Relaxed structures: I4/mmm Ba2SnO4(001) on P4mm BaTiO3(100)

1 cell of Ba2SnO4(001) on 1 of BaTiO3(100), with [100] along [010]; the film is strained by −2.6% and −4.0% in the plane and +2.7% along its normal. The learned potential PET-MAD placed the film on the substrate, for up to three pairs of terminations. DFT then relaxed up to 6 Å on each side of the interface, with the rest of the substrate held and the rest of the film rigid, and the same atoms of each slab alone.

The interface (11 Ba, 27 O, 3 Sn and 5 Ti atoms), relaxed in r2SCAN+rVV10:
46
Lattice="3.9762 0 0 0 4.0379 0 0 0 51.2" pbc="T T F"
Ba 0.01 0.02 6.842
O 1.981 1.968 6.797
O 3.968 1.98 8.707
Ti 2.004 2.074 8.69
O 1.986 3.969 8.7
Ba 0.004 0.014 10.747
O 1.986 1.972 10.737
O 0 1.974 12.707
Ti 1.988 2.087 12.707
O 1.988 3.953 12.707
Ba 0 0.013 14.695
O 1.988 1.974 14.695
O 0 1.974 16.684
Ti 1.988 2.087 16.684
O 1.988 3.953 16.684
Ba 0 0.013 18.672
O 1.988 1.974 18.672
O 0.034 1.975 20.66
Ti 1.934 2.096 20.659
O 1.998 3.947 20.659
Ba 3.957 0.016 22.646
O 2.003 1.973 22.647
O 0.035 1.975 24.635
Ti 1.933 2.09 24.637
O 1.997 3.951 24.635
O 1.999 1.983 26.606
Ba 3.966 4.036 26.614
O 0.002 2 28.706
Sn 1.989 1.999 28.73
O 1.989 4.017 28.712
Ba 0.001 4.017 30.72
O 1.99 1.998 30.824
O 0 4.016 33.402
Ba 1.989 1.997 33.496
O 0.002 1.997 35.516
Sn 0 4.016 35.517
O 1.988 4.016 35.517
Ba 1.989 1.997 37.537
O 0 4.016 37.631
O 1.988 2.002 40.209
Ba 3.974 4.016 40.305
Sn 1.988 1.999 42.322
O 3.976 1.998 42.318
O 1.988 4.017 42.324
Ba 0.001 4.016 44.344
O 1.986 2 44.399

The strained slab of I4/mmm Ba2SnO4(001) alone (6 Ba, 12 O and 3 Sn atoms), relaxed in r2SCAN+rVV10:
21
Lattice="3.9762 0 0 0 4.0379 0 0 0 32" pbc="T T F"
O 1.985 1.999 7.112
Ba 3.974 4.019 7.182
Sn 1.986 1.999 9.191
O 3.974 1.999 9.195
O 1.986 4.018 9.189
Ba 3.974 4.018 11.213
O 1.986 2 11.301
O 3.975 4.018 13.885
Ba 1.988 1.999 13.979
O 0 1.999 15.998
O 1.986 4.018 15.999
Sn 3.975 4.018 15.999
Ba 1.987 1.999 18.019
O 3.975 4.018 18.114
O 1.986 2.003 20.692
Ba 3.972 4.018 20.788
Sn 1.986 2 22.804
O 3.974 1.999 22.801
O 1.986 4.019 22.807
Ba 3.975 4.018 24.826
O 1.984 2.001 24.881
